Relaxed surfaces of La10Sn4O3 (I4/mmm)

Miller indices refer to the conventional cell with roughly a = 5.0 Å, c = 37.3 Å. A slab's termination, or an adsorbate's site, needn't be the most stable one. Unless it was free, the lattice is the bulk crystal's, which may come from another functional.

A (001) slab (10 La, 3 O and 4 Sn atoms), relaxed in r2SCAN:
17
Lattice="5.0061 0 0 0 5.0061 0 0 0 31.4837" pbc="T T F"
La 0 0 8.025
Sn 2.503 2.503 8.307
O 0 0 10.508
La 2.503 0 10.708
La 0 2.503 10.708
La 0 0 13.176
Sn 2.503 2.503 13.221
O 0 0 15.742
La 2.503 0 15.742
La 0 2.503 15.742
La 0 0 18.308
Sn 2.503 2.503 18.263
La 2.503 0 20.776
La 0 2.503 20.776
O 0 0 20.975
Sn 2.503 2.503 23.176
La 0 0 23.459

A (100) slab (50 La, 15 O and 20 Sn atoms), relaxed in r2SCAN:
85
Lattice="5.0061 0 0 0 37.282 0 0 0 25.6522" pbc="T T F"
O 0 0 7.684
La 2.503 0 7.733
La 2.503 5.119 7.744
La 2.503 13.465 7.731
La 2.503 18.641 7.675
La 2.503 23.817 7.731
La 2.503 32.163 7.744
La 0 2.518 7.809
O 0 5.193 7.849
O 0 32.089 7.849
La 0 34.764 7.809
Sn 0 16.146 8.002
Sn 0 21.136 8.002
Sn 0 11.229 8.107
Sn 0 26.053 8.107
La 0 7.963 8.267
La 0 29.319 8.267
Sn 2.503 2.496 10.181
O 2.503 13.513 10.176
O 2.503 18.641 10.15
O 2.503 23.769 10.176
Sn 2.503 34.786 10.181
La 0 0 10.301
La 0 4.931 10.351
Sn 2.503 7.324 10.363
La 2.503 10.687 10.423
La 0 13.574 10.358
La 2.503 16.114 10.361
La 0 18.641 10.383
La 2.503 21.168 10.361
La 0 23.708 10.358
La 2.503 26.595 10.423
Sn 2.503 29.959 10.363
La 0 32.351 10.351
O 0 0 12.826
La 2.503 0 12.826
La 0 2.511 12.826
La 2.503 4.925 12.826
O 0 5.148 12.826
La 0 7.801 12.826
Sn 0 11.198 12.826
La 2.503 13.595 12.826
Sn 0 16.097 12.826
La 2.503 18.641 12.826
Sn 0 21.185 12.826
La 2.503 23.687 12.826
Sn 0 26.084 12.826
La 0 29.481 12.826
O 0 32.134 12.826
La 2.503 32.357 12.826
La 0 34.771 12.826
La 2.503 10.687 15.23
La 2.503 26.595 15.23
La 0 4.931 15.302
Sn 2.503 7.324 15.29
La 0 13.574 15.294
La 2.503 16.114 15.292
La 0 18.641 15.269
La 2.503 21.168 15.292
La 0 23.708 15.294
Sn 2.503 29.959 15.29
La 0 32.351 15.302
La 0 0 15.352
Sn 2.503 2.496 15.471
O 2.503 13.513 15.477
O 2.503 18.641 15.502
O 2.503 23.769 15.477
Sn 2.503 34.786 15.471
La 0 7.963 17.386
La 0 29.319 17.386
Sn 0 11.229 17.545
Sn 0 26.053 17.545
Sn 0 16.146 17.651
Sn 0 21.136 17.651
La 0 2.518 17.844
O 0 5.193 17.803
O 0 32.089 17.803
La 0 34.764 17.844
La 2.503 0 17.919
La 2.503 5.119 17.908
La 2.503 13.465 17.921
La 2.503 23.817 17.921
La 2.503 32.163 17.908
O 0 0 17.968
La 2.503 18.641 17.977
